Relaxed structures from a DFT study of the reaction O-SiH(NMe2)2* + NH3 → O-SiH(NH2)(NMe2)* + HNMe2 (co-reactant's ligand exchange; following O-H* + SiH(NMe2)3 → O-SiH(NMe2)2* + HNMe2; the grafted Si is bonded to one O of the surface) on α-cristobalite SiO2(101) with 4.9 single silanols per nm²

They can include metastable forms and reference structures, such as a clean host or a free molecule. Learned potentials proposed many of the starting structures, and made any amorphous part.

A slab (C2H24N2O64Si33), relaxed in r2SCAN+rVV10 with the first 40 atoms held:
125
Lattice="12.8567 0 0 -2.0524 12.6918 0 0 0 25" pbc="T T F"
H 7.08 2.814 6
H 3.353 5.987 6
H -0.375 9.16 6
H 8.755 12.333 6
H 1.73 0.184 6.474
H 10.859 3.357 6.474
H 7.132 6.53 6.474
H 3.405 9.703 6.474
O 5.86 1.102 7.332
O 2.133 4.275 7.332
O 11.262 7.448 7.332
O 7.535 10.621 7.332
Si 6.589 2.542 7.355
Si 2.862 5.715 7.355
Si -0.866 8.888 7.355
Si 8.264 12.061 7.355
Si 2.254 0.295 7.843
O 9.267 0.518 7.774
Si 11.383 3.467 7.843
O 5.539 3.691 7.774
Si 7.656 6.64 7.843
O 1.812 6.864 7.774
Si 3.929 9.813 7.843
O 10.941 10.037 7.774
O 0 2.816 7.898
O 9.129 5.989 7.898
O 5.402 9.162 7.898
O 1.675 12.335 7.898
Si 5.232 0.017 8.345
O 2.383 1.84 8.29
Si 1.505 3.19 8.345
O 11.512 5.013 8.29
Si 10.634 6.363 8.345
O 7.785 8.186 8.29
Si 6.907 9.536 8.345
O 4.058 11.358 8.29
O 7.806 2.577 8.414
O 4.078 5.75 8.414
O 0.351 8.923 8.414
O 9.481 12.096 8.414
Si 9.109 1.721 8.849
Si 10.778 11.237 8.85
O 10.408 2.679 8.863
Si 5.379 4.891 8.852
O 6.679 5.849 8.862
Si 1.649 8.064 8.852
O 2.952 9.021 8.865
O -0.774 12.19 8.865
O 5.226 0.658 9.821
O 1.545 3.835 9.822
O 10.673 7.014 9.818
O 6.892 10.172 9.834
O 8.95 1.145 10.349
O 5.211 4.299 10.347
O 1.451 7.482 10.347
O 10.556 10.659 10.34
O 0.151 2.138 11.244
O 9.21 5.355 11.218
Si 4.613 0.443 11.294
Si 0.898 3.573 11.271
Si 10.008 6.764 11.259
O 5.497 8.537 11.333
Si 6.285 9.949 11.314
O 1.801 11.706 11.342
O 3.59 1.64 11.643
O -0.148 4.758 11.605
O 8.996 7.968 11.606
O 5.285 11.155 11.711
Si 9.468 1.38 11.866
Si 5.706 4.521 11.874
Si 1.953 7.663 11.876
Si 11.1 10.837 11.854
O -0.285 10.194 11.99
O 10.931 0.753 12.115
O 7.178 3.902 12.129
O 3.423 7.034 12.075
O 9.59 2.95 12.221
O 5.826 6.088 12.225
O 5.841 0.528 12.34
O 2.074 9.222 12.282
O -1.613 12.395 12.251
Si 12.485 1.092 12.373
O 2.051 3.62 12.403
Si 8.722 4.303 12.353
O 11.169 6.759 12.386
Si 4.952 7.439 12.399
O 7.491 9.976 12.391
Si 1.233 10.597 12.375
Si -0.371 5.889 12.743
O 8.418 0.638 12.841
Si 3.374 2.771 12.791
O 4.672 3.744 12.846
O 0.907 6.876 12.832
Si 8.789 9.089 12.758
O 10.081 10.06 12.843
Si 5.08 12.348 12.781
O -0.144 1.755 13.845
O 8.945 4.974 13.825
O 5.056 8.006 13.911
O 1.373 11.258 13.851
H 9.858 4.954 14.148
H 0.754 1.686 14.199
O 3.06 2.114 14.234
O -0.732 5.178 14.165
H 5.931 8.238 14.241
O 8.457 8.372 14.18
H -0.322 4.326 14.347
H 8.744 7.459 14.292
O 4.798 11.79 14.263
H 5.939 1.732 14.418
H 1.503 10.678 14.604
H 3.804 1.652 14.68
N 5.635 1.299 15.282
Si 4.285 12.451 15.679
H 8.388 1.623 15.867
H 5.685 1.991 16.02
H 9.556 0.337 16.197
H 3.297 11.53 16.275
C 8.675 0.859 16.592
N 5.516 12.64 16.837
H 8.968 1.364 17.519
H 6.691 10.985 17.461
C 5.842 11.598 17.793
H 4.986 10.94 17.943
H 6.107 12.039 18.761

A slab (C4H31N3O64Si33), relaxed in r2SCAN+rVV10 with the first 40 atoms held:
135
Lattice="12.8567 0 0 -2.0524 12.6918 0 0 0 25" pbc="T T F"
H 7.08 2.814 6
H 3.353 5.987 6
H -0.375 9.16 6
H 8.755 12.333 6
H 1.73 0.184 6.474
H 10.859 3.357 6.474
H 7.132 6.53 6.474
H 3.405 9.703 6.474
O 5.86 1.102 7.332
O 2.133 4.275 7.332
O 11.262 7.448 7.332
O 7.535 10.621 7.332
Si 6.589 2.542 7.355
Si 2.862 5.715 7.355
Si -0.866 8.888 7.355
Si 8.264 12.061 7.355
Si 2.254 0.295 7.843
O 9.267 0.518 7.774
Si 11.383 3.467 7.843
O 5.539 3.691 7.774
Si 7.656 6.64 7.843
O 1.812 6.864 7.774
Si 3.929 9.813 7.843
O 10.941 10.037 7.774
O 0 2.816 7.898
O 9.129 5.989 7.898
O 5.402 9.162 7.898
O 1.675 12.335 7.898
Si 5.232 0.017 8.345
O 2.383 1.84 8.29
Si 1.505 3.19 8.345
O 11.512 5.013 8.29
Si 10.634 6.363 8.345
O 7.785 8.186 8.29
Si 6.907 9.536 8.345
O 4.058 11.358 8.29
O 7.806 2.577 8.414
O 4.078 5.75 8.414
O 0.351 8.923 8.414
O 9.481 12.096 8.414
Si 9.104 1.719 8.838
Si 10.777 11.238 8.85
O 10.406 2.675 8.866
Si 5.377 4.888 8.855
O 6.679 5.846 8.864
Si 1.653 8.069 8.861
O 2.958 9.02 8.861
O -0.775 12.192 8.864
O 5.291 0.667 9.816
O 1.508 3.828 9.829
O 10.65 6.988 9.83
O 6.923 10.171 9.829
O 8.904 1.099 10.314
O 5.186 4.291 10.345
O 10.557 10.67 10.345
O 1.482 7.558 10.387
Si 4.609 0.399 11.245
O 1.785 11.671 11.188
O 0.065 2.223 11.318
Si 0.875 3.626 11.298
O 9.16 5.425 11.345
Si 10.005 6.802 11.291
O 5.551 8.514 11.325
Si 6.299 9.948 11.296
O 3.579 1.6 11.561
O 9.023 8.044 11.603
O 5.279 11.154 11.634
O -0.105 4.858 11.651
Si 9.416 1.358 11.82
Si 5.684 4.479 11.878
Si 1.97 7.769 11.924
Si 11.091 10.891 11.858
O -0.299 10.255 12.023
O 10.866 0.699 12.071
O 9.569 2.929 12.129
O 7.16 3.864 12.099
O 5.784 6.045 12.246
O 3.438 7.143 12.15
O -1.632 12.462 12.218
O 5.76 0.413 12.386
Si 12.395 1.112 12.372
O 2.067 3.605 12.392
Si 8.702 4.274 12.387
O 11.182 6.823 12.396
Si 4.996 7.444 12.416
O 2.073 9.325 12.364
O 7.479 10.02 12.4
Si 1.216 10.7 12.365
Si 3.363 2.699 12.733
Si 5.066 12.302 12.749
O 8.354 0.655 12.818
O 4.651 3.677 12.842
Si -0.341 5.99 12.793
Si 8.792 9.152 12.76
O 0.928 6.981 12.875
O 10.069 10.138 12.864
O 1.289 11.53 13.751
O 12.471 1.693 13.894
O 9.005 4.783 13.894
O 5.208 8.026 13.916
H 3.132 0.944 14.072
O 3.053 1.911 14.124
H 0.479 1.983 14.209
H 6.119 8.184 14.195
O 8.435 8.431 14.178
O 4.911 11.625 14.198
O -0.564 5.331 14.259
H 11.384 5.048 14.414
H 8.9 7.618 14.397
H 5.905 1.584 14.499
H 9.211 4.013 14.516
H 1.984 11.385 14.473
H 10.622 2.294 14.932
H 9.07 1.827 15.124
H 3.512 9.282 15.061
N 9.723 2.583 15.317
C 6.108 1.851 15.536
H 6.809 2.695 15.533
H 1.813 9.334 15.552
C 2.823 9.662 15.816
Si 4.495 11.796 15.758
N 2.875 11.133 15.863
H 5.166 2.203 15.975
N 6.667 0.725 16.269
H 9.832 2.621 16.324
H 5.411 10.998 16.604
H 0.96 11.363 16.691
H 3.087 9.218 16.783
H 4.081 0.066 16.899
C 1.99 11.668 16.899
C 6.958 1.045 17.654
H 7.666 1.882 17.713
H 2.253 11.306 17.902
H 7.403 0.189 18.163
H 6.056 1.344 18.207

A slab (C4H31N3O64Si33), relaxed in r2SCAN+rVV10 with the first 40 atoms held:
135
Lattice="12.8567 0 0 -2.0524 12.6918 0 0 0 25" pbc="T T F"
H 7.08 2.814 6
H 3.353 5.987 6
H -0.375 9.16 6
H 8.755 12.333 6
H 1.73 0.184 6.474
H 10.859 3.357 6.474
H 7.132 6.53 6.474
H 3.405 9.703 6.474
O 5.86 1.102 7.332
O 2.133 4.275 7.332
O 11.262 7.448 7.332
O 7.535 10.621 7.332
Si 6.589 2.542 7.355
Si 2.862 5.715 7.355
Si -0.866 8.888 7.355
Si 8.264 12.061 7.355
Si 2.254 0.295 7.843
O 9.267 0.518 7.774
Si 11.383 3.467 7.843
O 5.539 3.691 7.774
Si 7.656 6.64 7.843
O 1.812 6.864 7.774
Si 3.929 9.813 7.843
O 10.941 10.037 7.774
O 0 2.816 7.898
O 9.129 5.989 7.898
O 5.402 9.162 7.898
O 1.675 12.335 7.898
Si 5.232 0.017 8.345
O 2.383 1.84 8.29
Si 1.505 3.19 8.345
O 11.512 5.013 8.29
Si 10.634 6.363 8.345
O 7.785 8.186 8.29
Si 6.907 9.536 8.345
O 4.058 11.358 8.29
O 7.806 2.577 8.414
O 4.078 5.75 8.414
O 0.351 8.923 8.414
O 9.481 12.096 8.414
Si 9.105 1.721 8.84
O 10.408 2.675 8.865
Si 5.377 4.89 8.853
O 6.679 5.846 8.863
Si 1.652 8.065 8.853
O 2.953 9.022 8.863
Si 10.78 11.238 8.851
O -0.775 12.194 8.864
O 5.27 0.667 9.818
O 1.51 3.824 9.83
O 10.671 6.997 9.824
O 6.905 10.17 9.835
O 8.912 1.118 10.323
O 5.181 4.302 10.345
O 1.47 7.501 10.355
O 10.585 10.667 10.351
O 1.779 11.678 11.219
Si 4.608 0.407 11.258
O 0.104 2.192 11.322
Si 0.886 3.612 11.301
O 9.185 5.393 11.286
Si 10.017 6.777 11.276
O 5.545 8.506 11.328
Si 6.296 9.937 11.312
O 3.579 1.6 11.602
O 9.02 8.009 11.588
O -0.12 4.822 11.656
O 5.278 11.134 11.695
Si 9.428 1.365 11.831
Si 5.702 4.487 11.869
Si 1.984 7.701 11.88
Si -1.756 10.872 11.873
O 10.88 0.703 12.073
O 7.174 3.855 12.056
O 3.448 7.066 12.088
O -0.283 10.249 12.072
O 9.581 2.93 12.174
O 5.823 6.049 12.254
O 2.111 9.269 12.262
Si 1.256 10.632 12.344
O -1.631 12.438 12.251
O 5.77 0.424 12.38
Si 12.411 1.1 12.383
O 2.079 3.62 12.393
Si 8.706 4.282 12.367
O 11.183 6.796 12.393
Si 4.987 7.425 12.408
O 7.49 9.988 12.404
O 8.374 0.643 12.821
Si 3.378 2.727 12.751
O 4.673 3.694 12.839
Si -0.339 5.964 12.792
Si 8.799 9.108 12.753
Si 5.066 12.314 12.781
O 0.938 6.949 12.85
O 10.074 10.099 12.857
O 1.436 11.335 13.81
O 12.487 1.692 13.9
O 8.967 4.867 13.851
O 5.118 8.018 13.91
H 3.283 1.06 14.234
H 0.499 1.963 14.223
O 3.057 1.995 14.17
H 6.005 8.214 14.232
O 8.478 8.367 14.168
O -0.537 5.32 14.266
H 8.831 7.478 14.291
H 2.256 11.127 14.271
O 4.837 11.726 14.262
H 11.424 5.014 14.446
H 9.27 4.152 14.508
H 6.142 1.514 14.627
H 7.889 12.534 14.784
H 10.736 2.492 14.89
H 8.783 11.055 15.144
H 9.227 2.118 15.41
N 9.92 2.869 15.371
C 6.438 1.785 15.639
H 6.835 2.806 15.6
C 8.126 11.819 15.573
Si 5.38 11.868 15.807
N 6.915 11.215 16.1
N 7.451 0.871 16.156
H 5.535 1.808 16.265
H 10.206 3.045 16.327
H 8.696 12.344 16.353
H 7.73 9.314 16.483
H 4.428 11.083 16.632
C 7.165 10.101 16.995
H 6.224 9.678 17.348
C 7.85 1.233 17.511
H 8.219 2.265 17.534
H 8.649 0.575 17.858
H 7.747 10.418 17.871
H 7.016 1.175 18.225

A slab (C4H31N3O64Si33), relaxed in r2SCAN+rVV10 with the first 40 atoms held:
135
Lattice="12.8567 0 0 -2.0524 12.6918 0 0 0 25" pbc="T T F"
H 7.08 2.814 6
H 3.353 5.987 6
H -0.375 9.16 6
H 8.755 12.333 6
H 1.73 0.184 6.474
H 10.859 3.357 6.474
H 7.132 6.53 6.474
H 3.405 9.703 6.474
O 5.86 1.102 7.332
O 2.133 4.275 7.332
O 11.262 7.448 7.332
O 7.535 10.621 7.332
Si 6.589 2.542 7.355
Si 2.862 5.715 7.355
Si -0.866 8.888 7.355
Si 8.264 12.061 7.355
Si 2.254 0.295 7.843
O 9.267 0.518 7.774
Si 11.383 3.467 7.843
O 5.539 3.691 7.774
Si 7.656 6.64 7.843
O 1.812 6.864 7.774
Si 3.929 9.813 7.843
O 10.941 10.037 7.774
O 0 2.816 7.898
O 9.129 5.989 7.898
O 5.402 9.162 7.898
O 1.675 12.335 7.898
Si 5.232 0.017 8.345
O 2.383 1.84 8.29
Si 1.505 3.19 8.345
O 11.512 5.013 8.29
Si 10.634 6.363 8.345
O 7.785 8.186 8.29
Si 6.907 9.536 8.345
O 4.058 11.358 8.29
O 7.806 2.577 8.414
O 4.078 5.75 8.414
O 0.351 8.923 8.414
O 9.481 12.096 8.414
Si 9.106 1.722 8.844
Si 1.653 8.067 8.847
O 10.41 2.674 8.864
Si 5.374 4.89 8.851
O 6.678 5.844 8.864
O 2.953 9.024 8.863
Si 10.779 11.237 8.853
O -0.775 12.193 8.865
O 5.27 0.666 9.818
O 1.515 3.817 9.834
O 10.693 6.983 9.831
O 6.9 10.166 9.838
O 8.919 1.142 10.338
O 5.139 4.3 10.335
O 1.477 7.493 10.345
O 10.585 10.656 10.349
O 9.183 5.352 11.23
O 1.768 11.677 11.21
Si 4.607 0.399 11.255
O 0.118 2.168 11.319
Si 0.889 3.592 11.302
Si 10.018 6.732 11.271
O 5.538 8.492 11.321
Si 6.3 9.918 11.317
O 3.578 1.592 11.605
O 9.026 7.967 11.578
O -0.117 4.8 11.66
O 5.285 11.113 11.719
Si 5.687 4.472 11.849
Si 9.423 1.381 11.853
Si 1.991 7.706 11.865
Si 11.094 10.847 11.875
O 7.154 3.823 11.978
O 10.878 0.724 12.092
O 3.445 7.056 12.096
O -0.283 10.234 12.074
O 9.56 2.939 12.237
O 5.821 6.031 12.241
O 2.123 9.273 12.242
Si 8.663 4.29 12.347
Si 1.255 10.627 12.336
O -1.647 12.411 12.26
O 5.766 0.403 12.38
Si 12.417 1.088 12.392
O 2.077 3.613 12.403
O 11.159 6.721 12.419
Si 4.991 7.408 12.403
O 7.498 9.945 12.405
O 8.37 0.633 12.824
Si 3.378 2.718 12.752
O 4.67 3.686 12.84
Si -0.33 5.947 12.79
O 0.925 6.967 12.827
Si 8.804 9.056 12.752
Si 5.066 12.304 12.791
O 10.075 10.056 12.853
O 8.803 4.96 13.803
O 1.441 11.323 13.805
O 12.536 1.682 13.905
O 5.131 7.993 13.908
H 0.574 1.846 14.228
O 3.046 1.99 14.174
H 8.768 7.367 14.22
H 6.024 8.163 14.23
O 8.495 8.293 14.155
H 2.284 11.151 14.239
H 3.307 1.066 14.255
O -0.505 5.303 14.271
O 4.829 11.741 14.282
H 9.228 4.332 14.488
H 6.18 1.536 14.586
H 10.794 2.882 14.85
H 0.294 5.269 14.802
H 9.974 0.04 14.9
H 8.789 11.202 15.037
H 9.381 2.295 15.44
N 9.952 3.134 15.361
H 6.927 2.849 15.488
C 6.495 1.845 15.581
C 8.169 11.921 15.584
Si 5.414 11.919 15.812
N 7.476 0.922 16.137
N 6.963 11.291 16.091
H 5.599 1.93 16.211
H 10.244 3.39 16.297
H 7.774 9.362 16.33
H 8.782 12.333 16.398
H 4.492 11.125 16.663
C 7.223 10.116 16.901
H 6.285 9.675 17.241
C 7.875 1.316 17.481
H 8.274 2.337 17.478
H 7.82 10.372 17.787
H 8.65 0.646 17.858
H 7.032 1.303 18.187

A slab (C4H31N3O64Si33), relaxed in r2SCAN+rVV10 with the first 40 atoms held:
135
Lattice="12.8567 0 0 -2.0524 12.6918 0 0 0 25" pbc="T T F"
H 7.08 2.814 6
H 3.353 5.987 6
H -0.375 9.16 6
H 8.755 12.333 6
H 1.73 0.184 6.474
H 10.859 3.357 6.474
H 7.132 6.53 6.474
H 3.405 9.703 6.474
O 5.86 1.102 7.332
O 2.133 4.275 7.332
O 11.262 7.448 7.332
O 7.535 10.621 7.332
Si 6.589 2.542 7.355
Si 2.862 5.715 7.355
Si -0.866 8.888 7.355
Si 8.264 12.061 7.355
Si 2.254 0.294 7.843
O 9.266 0.518 7.774
Si 11.383 3.467 7.843
O 5.539 3.691 7.774
Si 7.656 6.64 7.843
O 1.812 6.864 7.774
Si 3.929 9.813 7.843
O 10.942 10.037 7.774
O 0 2.816 7.898
O 9.129 5.989 7.898
O 5.402 9.162 7.898
O 1.675 12.335 7.898
Si 5.232 0.017 8.345
O 2.383 1.84 8.29
Si 1.505 3.19 8.345
O 11.512 5.013 8.29
Si 10.634 6.363 8.345
O 7.785 8.186 8.29
Si 6.907 9.536 8.345
O 4.058 11.358 8.29
O 7.806 2.577 8.414
O 4.078 5.75 8.414
O 0.351 8.923 8.414
O 9.48 12.096 8.414
Si 9.104 1.719 8.839
O 10.406 2.674 8.866
Si 5.377 4.888 8.855
O 6.679 5.846 8.865
Si 1.653 8.07 8.861
O 2.958 9.02 8.862
Si 10.777 11.238 8.851
O -0.775 12.192 8.864
O 5.292 0.665 9.817
O 1.508 3.828 9.829
O 10.652 6.987 9.83
O 6.924 10.17 9.829
O 8.901 1.1 10.314
O 5.184 4.292 10.346
O 10.558 10.672 10.347
O 1.481 7.558 10.387
Si 4.611 0.396 11.247
O 1.787 11.668 11.19
O 0.071 2.219 11.319
Si 0.878 3.624 11.299
O 9.164 5.421 11.344
Si 10.007 6.798 11.291
O 5.555 8.509 11.322
Si 6.302 9.943 11.297
O 3.581 1.597 11.562
O 9.026 8.04 11.605
O 5.28 11.149 11.636
O -0.103 4.853 11.653
Si 9.417 1.356 11.819
Si 5.685 4.476 11.877
Si 1.971 7.768 11.923
Si 11.092 10.89 11.86
O -0.297 10.254 12.024
O 10.868 0.695 12.061
O 9.57 2.926 12.133
O 7.161 3.861 12.093
O 3.439 7.14 12.145
O 5.785 6.042 12.25
O -1.631 12.46 12.223
O 5.763 0.409 12.387
Si 12.394 1.11 12.371
O 2.071 3.603 12.391
Si 8.702 4.271 12.386
O 11.185 6.819 12.396
Si 4.997 7.441 12.414
O 2.074 9.323 12.365
O 7.481 10.014 12.4
Si 1.218 10.698 12.367
Si 3.365 2.696 12.733
O 8.358 0.65 12.817
O 4.654 3.674 12.842
Si -0.338 5.987 12.795
Si 8.794 9.148 12.762
Si 5.07 12.298 12.75
O 0.931 6.979 12.874
O 10.07 10.135 12.865
O 1.291 11.528 13.755
O 12.458 1.694 13.892
O 9 4.784 13.894
O 5.204 8.027 13.914
H 3.13 0.942 14.073
O 3.053 1.909 14.125
H 0.461 1.992 14.212
H 6.114 8.182 14.197
O 8.439 8.426 14.18
O 4.918 11.623 14.201
O -0.558 5.331 14.262
H 11.394 5.037 14.418
H 8.897 7.606 14.392
H 5.906 1.592 14.496
H 9.195 4.016 14.52
H 1.987 11.389 14.475
H 10.577 2.271 14.923
H 3.512 9.294 15.049
H 9.025 1.834 15.186
N 9.698 2.583 15.334
C 6.09 1.853 15.537
H 6.766 2.717 15.549
H 1.821 9.342 15.568
C 2.834 9.671 15.816
Si 4.504 11.805 15.759
N 2.884 11.143 15.866
H 5.135 2.173 15.971
N 6.678 0.737 16.263
H 9.849 2.643 16.334
H 5.421 11.012 16.608
H 0.972 11.372 16.702
H 3.114 9.225 16.778
H 4.095 0.072 16.912
C 2.003 11.674 16.908
C 6.965 1.058 17.648
H 7.644 1.917 17.707
H 2.269 11.307 17.908
H 7.442 0.215 18.149
H 6.058 1.323 18.209

A slab (C2H24N2O64Si33), relaxed in r2SCAN+rVV10 with the first 40 atoms held:
125
Lattice="12.8567 0 0 -2.0524 12.6918 0 0 0 25" pbc="T T F"
H 7.08 2.814 6
H 3.353 5.987 6
H -0.375 9.16 6
H 8.755 12.333 6
H 1.73 0.184 6.474
H 10.859 3.357 6.474
H 7.132 6.53 6.474
H 3.405 9.703 6.474
O 5.86 1.102 7.332
O 2.133 4.275 7.332
O 11.262 7.448 7.332
O 7.535 10.621 7.332
Si 6.589 2.542 7.355
Si 2.862 5.715 7.355
Si -0.866 8.888 7.355
Si 8.264 12.061 7.355
Si 2.254 0.294 7.843
O 9.266 0.518 7.774
Si 11.383 3.467 7.843
O 5.539 3.691 7.774
Si 7.656 6.64 7.843
O 1.812 6.864 7.774
Si 3.929 9.813 7.843
O 10.942 10.037 7.774
O 0 2.816 7.898
O 9.129 5.989 7.898
O 5.402 9.162 7.898
O 1.675 12.335 7.898
Si 5.232 0.017 8.345
O 2.383 1.84 8.29
Si 1.505 3.19 8.345
O 11.512 5.013 8.29
Si 10.634 6.363 8.345
O 7.785 8.186 8.29
Si 6.907 9.536 8.345
O 4.058 11.358 8.29
O 7.806 2.577 8.414
O 4.078 5.75 8.414
O 0.351 8.923 8.414
O 9.48 12.096 8.414
Si 9.107 1.721 8.847
Si 10.773 11.238 8.849
O 10.408 2.677 8.863
Si 5.377 4.888 8.852
O 6.678 5.846 8.865
Si 1.652 8.069 8.865
O 2.957 9.019 8.862
O -0.774 12.187 8.867
O 5.283 0.635 9.834
O 1.532 3.827 9.826
O 10.664 7.008 9.821
O 6.911 10.166 9.83
O 8.927 1.151 10.345
O 5.183 4.274 10.335
O 10.504 10.674 10.337
O 1.48 7.555 10.392
O 0.079 2.151 11.233
O 9.167 5.361 11.211
O 1.771 11.638 11.22
Si 4.598 0.365 11.265
Si 0.868 3.567 11.268
Si 9.978 6.762 11.253
O 5.464 8.534 11.299
Si 6.257 9.946 11.286
O 3.566 1.575 11.566
O -0.144 4.777 11.611
O 8.97 7.975 11.59
O 5.264 11.173 11.62
Si 9.401 1.39 11.873
Si 5.648 4.493 11.871
Si 1.917 7.747 11.948
Si 11.032 10.856 11.854
O -0.356 10.215 11.965
O 10.86 0.758 12.141
O 7.13 3.909 12.133
O 9.536 2.959 12.231
O 5.738 6.064 12.204
O 3.39 7.148 12.215
O -1.684 12.416 12.257
O 5.722 0.381 12.434
Si 12.412 1.112 12.369
O 2.029 3.557 12.396
Si 8.672 4.316 12.353
O 11.13 6.752 12.388
Si 4.957 7.461 12.413
O 1.989 9.297 12.414
O 7.436 9.967 12.393
Si 1.137 10.673 12.371
Si 3.351 2.68 12.73
Si -0.397 5.903 12.749
Si 8.741 9.087 12.745
O 8.325 0.654 12.82
O 4.612 3.69 12.826
O 0.859 6.911 12.85
O 10.019 10.072 12.847
Si 5.052 12.29 12.773
O -0.217 1.799 13.834
O 8.899 5.008 13.816
O 1.078 11.507 13.753
O 5.259 8.029 13.901
H 3.094 0.927 14.056
O 3.068 1.895 14.133
H 9.808 4.973 14.145
H 6.192 8.142 14.137
H 0.687 1.766 14.173
O -0.753 5.173 14.164
O 8.388 8.342 14.154
O 4.946 11.601 14.215
H -0.404 4.285 14.298
H 8.716 7.443 14.268
H 1.776 11.592 14.461
H 3.511 9.653 15.09
H 5.11 0.369 15.539
Si 4.132 10.931 15.464
N 2.86 12.087 15.736
H 5.178 8.574 16.512
H 2.342 12.02 16.602
H 6.768 9.331 16.726
N 5.103 10.646 16.823
C 5.719 9.35 17.054
H 6.812 11.849 17.195
H 5.252 12.678 17.329
C 5.768 11.734 17.516
H 5.696 9.104 18.121
H 5.765 11.557 18.597
